Relaxed structures from a DFT study of interstitial H at the Σ3 (112)[1-10] symmetric tilt grain boundary in CsCl-type NiAl

They can include metastable forms and reference structures, such as a clean host or a free molecule. Learned potentials proposed many of the starting structures, and made any amorphous part.

A bicrystal and its third vector (Al88HNi88), relaxed in r2SCAN:
177
Lattice="8.0999 4.9602 0 -8.0999 4.9602 0 0 0 25.9783" pbc="T T T"
Al -1.014 0.849 0
Ni -5.063 3.333 0
Ni -1.014 3.334 0
Ni 3.037 3.333 0
Al -5.063 5.808 0
Al -1.013 5.809 0
Al 3.037 5.808 0
Ni -1.013 8.295 0
Al -3.038 2.493 1.306
Al 1.011 2.493 1.306
Ni -7.088 4.94 1.261
Ni -3.038 4.94 1.261
Ni 1.012 4.939 1.262
Ni 5.062 4.939 1.262
Al -3.038 7.454 1.306
Al 1.012 7.453 1.306
Ni -1.014 1.66 2.355
Al -5.063 4.149 2.383
Al -1.013 4.15 2.385
Al 3.037 4.149 2.384
Ni -5.063 6.618 2.353
Ni -1.013 6.62 2.354
Ni 3.037 6.618 2.354
Al -1.013 9.11 2.385
Al 1.011 0.84 3.561
Ni -3.039 3.337 3.583
Ni 1.011 3.337 3.583
Ni 5.063 3.337 3.583
Al -3.037 5.8 3.561
Al 1.012 5.801 3.563
Al 5.062 5.801 3.563
Ni 1.012 8.298 3.583
Al -1.014 2.499 4.729
Al 3.037 2.497 4.724
Ni -5.063 4.981 4.731
Ni -1.014 4.985 4.736
Ni 3.037 4.982 4.736
Ni 7.088 4.985 4.736
Al -1.012 7.459 4.729
Al 3.037 7.456 4.727
Ni 1.012 1.68 5.881
Al -3.038 4.15 5.913
Al 1.011 4.151 5.913
Al 5.063 4.151 5.913
Ni -3.038 6.64 5.881
Ni 1.013 6.64 5.886
Ni 5.061 6.64 5.886
Al 1.012 9.111 5.913
Al -1.012 0.826 7.069
Ni -5.063 3.291 7.096
Ni -1.015 3.298 7.101
Ni 3.037 3.29 7.089
Al -5.063 5.78 7.062
Al -1.014 5.786 7.069
Al 3.037 5.782 7.07
Ni -1.011 8.258 7.101
Ni -7.087 4.953 8.244
Ni -3.039 4.953 8.244
Ni 1.01 4.953 8.244
Ni 5.064 4.953 8.244
Al -3.039 2.477 8.257
Al 1.012 2.479 8.254
Al -3.038 7.439 8.254
Al 1.013 7.437 8.257
Ni -1.009 1.642 9.401
Al -5.063 4.125 9.417
Al -1.013 4.137 9.421
Al 3.037 4.122 9.406
Ni -5.063 6.583 9.385
Ni -1.017 6.602 9.401
Ni 3.037 6.587 9.408
Al -1.013 9.097 9.421
Al 1.015 0.826 10.595
Ni -3.035 3.32 10.632
Ni 1.014 3.318 10.636
Ni 5.061 3.318 10.636
Al -3.041 5.786 10.595
Al 0.999 5.79 10.595
Al 5.075 5.79 10.595
Ni 1.01 8.28 10.632
Al 3.037 2.438 11.658
Al -1.013 2.485 11.679
Ni -5.063 4.975 11.718
Ni -1.026 5.005 11.721
Ni 3.038 5.012 11.675
Ni 7.101 5.005 11.721
Al -1.012 7.446 11.679
Al 3.037 7.449 11.682
Ni 1.017 1.651 12.987
Al -3.04 4.129 12.989
Al 0.951 4.13 12.989
H 3.037 4.139 12.988
Al 5.123 4.13 12.989
Ni -3.043 6.611 12.988
Ni 0.995 6.609 12.988
Ni 5.078 6.609 12.987
Al 1.013 9.09 12.989
Al 3.036 2.437 14.32
Al -1.014 2.484 14.299
Ni -5.064 4.973 14.258
Ni -1.028 5.003 14.255
Ni 3.036 5.01 14.302
Ni 7.1 5.003 14.254
Al -1.013 7.444 14.299
Al 3.036 7.447 14.296
Ni -3.036 3.32 15.346
Ni 1.013 3.317 15.341
Ni 5.06 3.317 15.341
Ni 1.009 8.28 15.346
Al 1.014 0.825 15.382
Al -3.041 5.785 15.382
Al 0.998 5.789 15.382
Al 5.075 5.789 15.382
Ni -1.009 1.641 16.576
Al -5.064 4.125 16.56
Al -1.013 4.137 16.556
Al 3.036 4.122 16.571
Ni -5.064 6.583 16.593
Ni -1.018 6.601 16.576
Ni 3.037 6.586 16.569
Al -1.014 9.097 16.556
Al -3.039 2.477 17.72
Al 1.012 2.478 17.724
Ni -7.087 4.952 17.734
Ni -3.04 4.952 17.734
Ni 1.01 4.953 17.734
Ni 5.064 4.953 17.734
Al -3.039 7.439 17.723
Al 1.013 7.437 17.72
Al -1.012 0.826 18.908
Ni -5.063 3.291 18.882
Ni -1.015 3.297 18.877
Ni 3.037 3.29 18.889
Al -5.063 5.78 18.915
Al -1.014 5.786 18.908
Al 3.037 5.781 18.907
Ni -1.012 8.257 18.876
Ni 1.011 1.679 20.096
Al -3.038 4.15 20.065
Al 1.01 4.15 20.065
Al 5.063 4.15 20.065
Ni -3.038 6.639 20.096
Ni 1.012 6.639 20.091
Ni 5.061 6.639 20.091
Al 1.012 9.11 20.065
Al -1.014 2.498 21.249
Ni -5.063 4.98 21.246
Ni -1.014 4.984 21.241
Ni 3.037 4.981 21.241
Ni 7.087 4.984 21.241
Al -1.012 7.458 21.249
Al 3.037 2.496 21.254
Al 3.037 7.456 21.251
Al 1.011 0.839 22.417
Ni -3.039 3.336 22.395
Ni 1.011 3.336 22.395
Ni 5.062 3.336 22.395
Al -3.038 5.8 22.417
Al 1.012 5.8 22.415
Al 5.062 5.8 22.415
Ni 1.012 8.297 22.395
Ni -1.013 1.659 23.623
Al -5.063 4.148 23.595
Al -1.014 4.15 23.593
Al 3.037 4.149 23.594
Ni -5.063 6.618 23.625
Ni -1.013 6.619 23.623
Ni 3.037 6.618 23.624
Al -1.013 9.11 23.593
Al -3.038 2.493 24.673
Al 1.011 2.493 24.673
Ni -7.088 4.94 24.717
Ni -3.038 4.94 24.717
Ni 1.012 4.939 24.716
Ni 5.062 4.939 24.716
Al -3.038 7.454 24.673
Al 1.012 7.453 24.673

A bicrystal and its third vector (Al44HNi44), relaxed in r2SCAN:
89
Lattice="4.05 4.9602 -0.0002 -4.05 4.9602 -0.0002 0 -0.0012 25.9863" pbc="T T T"
Ni -1.013 3.321 0.001
Al -1.013 5.796 0.001
Al 3.037 5.796 0.002
Ni -1.013 8.281 0.001
Al 1.012 2.48 1.307
Ni -3.038 4.926 1.262
Ni 1.012 4.926 1.262
Al 1.012 7.44 1.307
Ni -1.012 1.646 2.356
Al -1.013 4.137 2.385
Al 3.037 4.137 2.386
Ni -1.013 6.606 2.356
Ni 1.013 3.325 3.584
Al -3.038 5.789 3.563
Al 1.013 5.789 3.563
Ni 1.013 8.285 3.584
Al -1.012 2.488 4.728
Ni -1.013 4.974 4.732
Ni 3.038 4.974 4.735
Al -1.012 7.448 4.727
Ni 1.012 1.673 5.885
Al -3.037 4.145 5.912
Al 1.013 4.145 5.912
Ni 1.015 6.633 5.885
Ni -1.012 3.291 7.094
Al -1.012 5.78 7.063
Al 3.038 5.781 7.068
Ni -1.012 8.251 7.091
Ni -3.035 4.954 8.241
Ni 1.012 4.955 8.241
Al 1.011 2.479 8.255
Al 1.015 7.439 8.254
Ni -1.012 1.631 9.408
Al -1.012 4.13 9.414
Al 3.038 4.127 9.405
Ni -1.011 6.591 9.388
Ni 1.016 3.326 10.638
Al -3.029 5.794 10.59
Al 1.005 5.794 10.591
Ni 1.009 8.286 10.638
Al -1.013 2.492 11.679
Ni -1.012 4.99 11.712
Ni 3.039 5.023 11.682
Al -1.012 7.411 11.66
Ni 1.031 1.665 12.994
Al -2.979 4.137 12.995
Al 0.952 4.137 12.995
H 3.027 4.152 12.994
Ni 0.993 6.624 12.995
Al -1.013 2.49 14.31
Ni -1.012 4.987 14.278
Ni 3.038 5.019 14.308
Al -1.012 7.409 14.329
Ni 1.015 3.325 15.351
Al -3.029 5.793 15.398
Al 1.005 5.793 15.399
Ni 1.009 8.285 15.351
Ni -1.012 1.63 16.581
Al -1.013 4.128 16.575
Al 3.037 4.126 16.584
Ni -1.012 6.59 16.601
Al 1.01 2.477 17.734
Ni -3.036 4.953 17.748
Ni 1.01 4.953 17.748
Al 1.015 7.438 17.734
Ni -1.013 3.289 18.895
Al -1.013 5.777 18.926
Al 3.037 5.778 18.92
Ni -1.013 8.248 18.897
Ni 1.01 1.671 20.104
Al -3.038 4.143 20.077
Al 1.011 4.143 20.077
Ni 1.013 6.631 20.104
Al -1.013 2.486 21.262
Ni -1.014 4.972 21.256
Ni 3.036 4.971 21.252
Al -1.013 7.446 21.262
Ni 1.012 3.324 22.405
Al -3.039 5.787 22.426
Al 1.012 5.787 22.426
Ni 1.012 8.284 22.406
Ni -1.014 1.645 23.636
Al -1.013 4.135 23.604
Al 3.037 4.135 23.602
Ni -1.013 6.604 23.634
Al 1.012 2.478 24.682
Ni -3.039 4.925 24.726
Ni 1.012 4.924 24.726
Al 1.011 7.439 24.682

A bicrystal and its third vector (Al22HNi22), relaxed in r2SCAN:
45
Lattice="4.05 0 0 0 4.9602 0.0001 -0.0001 0.0004 26.0102" pbc="T T T"
Al 3.038 0.831 0
Ni 3.037 3.315 0
Al 1.012 2.477 1.306
Ni 1.013 4.923 1.26
Ni 3.037 1.644 2.354
Al 3.038 4.135 2.382
Al 1.012 0.828 3.56
Ni 1.013 3.324 3.582
Ni 3.037 0.014 4.729
Al 3.037 2.488 4.724
Ni 1.012 1.675 5.883
Al 1.012 4.147 5.909
Al 3.037 0.824 7.061
Ni 3.038 3.295 7.085
Ni 1.012 0.005 8.235
Al 1.012 2.489 8.253
Ni 3.037 1.632 9.393
Al 3.037 4.129 9.398
Al 1.012 0.851 10.584
Ni 1.013 3.344 10.647
Ni 3.037 0.057 11.676
Al 3.037 2.467 11.661
Ni 1.012 1.694 13.005
Al 1.011 4.157 13.005
H 3.035 4.161 13.005
Ni 3.036 0.057 14.335
Al 3.037 2.466 14.349
Al 1.011 0.85 15.426
Ni 1.012 3.344 15.364
Ni 3.036 1.631 16.617
Al 3.037 4.128 16.611
Ni 1.011 0.003 17.774
Al 1.012 2.487 17.757
Al 3.037 0.822 18.949
Ni 3.037 3.293 18.924
Ni 1.012 1.673 20.127
Al 1.012 4.146 20.101
Ni 3.037 0.013 21.28
Al 3.037 2.487 21.287
Ni 1.012 3.323 22.428
Al 1.012 0.827 22.45
Al 3.037 4.134 23.628
Ni 3.038 1.644 23.657
Al 1.012 2.477 24.705
Ni 1.012 4.923 24.751
